Relaxed point defects in CaMgMo6S8 (P1)

Each is one defect in a periodic cell, named by the atoms that it adds and removes. Nearby atoms may have rearranged, and its site needn't be the most stable one. Unless it was free, the lattice is the bulk crystal's, which may come from another functional.

One S vacancy (Ca4Mg4Mo24S31), relaxed in r2SCAN+rVV10:
63
Lattice="5.4361 6.6787 6.6422 -6.1591 -6.67 6.7532 0.9086 -13.3828 13.3949" pbc="T T T"
Mo -1.383 -2.745 3.007
S 2.061 0.751 4.826
Mo -2.557 -3.715 5.144
S -1.477 -1.477 5.139
Mo 3.233 2.981 5.082
Ca 0.561 -0.585 6.69
S 3.971 2.628 7.566
S 1.496 -5.172 8.275
S -1.999 -7.383 8.532
S 0.591 -1.95 9.139
S -5.17 -8.585 9.237
Mo -2.946 -5.018 9.507
Mo 2.869 1.602 9.482
Mo -0.935 -9.416 9.677
Mo -1.801 -2.761 9.656
Mg 0.092 -6.645 9.928
Mo 1.456 -3.959 10.407
Mo 2.632 -1.614 10.547
Mo -3.14 -8.262 10.61
S -0.93 -4.697 10.928
S 4.892 1.957 10.928
S 2.515 -5.932 11.518
S 1.71 0.76 11.533
Mo -2.101 -10.374 11.836
S -1.019 -8.126 11.803
Mo 3.675 -3.712 11.785
S -1.859 -1.423 11.809
S -4.23 -9.353 12.544
S 1.54 -2.688 12.488
Ca 1.036 -7.311 13.397
Ca 0.149 -0.601 13.39
S 4.419 -4.053 14.246
S -1.38 -10.739 14.306
S 1.958 -11.854 14.991
Mo -3.499 -9.666 15.008
S 1.152 -5.151 14.98
Mo 2.304 -2.968 14.951
S -2.369 -7.427 15.234
S -1.534 -14.13 15.259
S -4.704 -15.281 15.944
S 1.055 -8.602 15.88
Mo -2.489 -11.758 16.221
Mo 3.315 -5.067 16.163
Mo -1.315 -9.425 16.385
Mg 0.557 -13.338 16.64
Mg -0.279 -6.641 16.608
Mo 1.911 -10.646 17.116
Mo 1.11 -3.936 17.109
Mo -2.678 -14.982 17.333
Mo 3.098 -8.299 17.253
S 5.341 -4.713 17.585
S -0.474 -11.401 17.655
S 2.159 -5.908 18.217
S -1.419 -8.132 18.502
S 2.023 -9.385 19.196
S -3.733 -16.089 19.28
Ca 0.63 -7.302 20.078
Mo -3.039 -16.364 21.727
S 1.61 -11.856 21.703
Mo 2.767 -9.68 21.671
S -1.92 -14.128 21.925
Mg 0.149 -13.362 23.315
Mo 1.567 -10.649 23.825
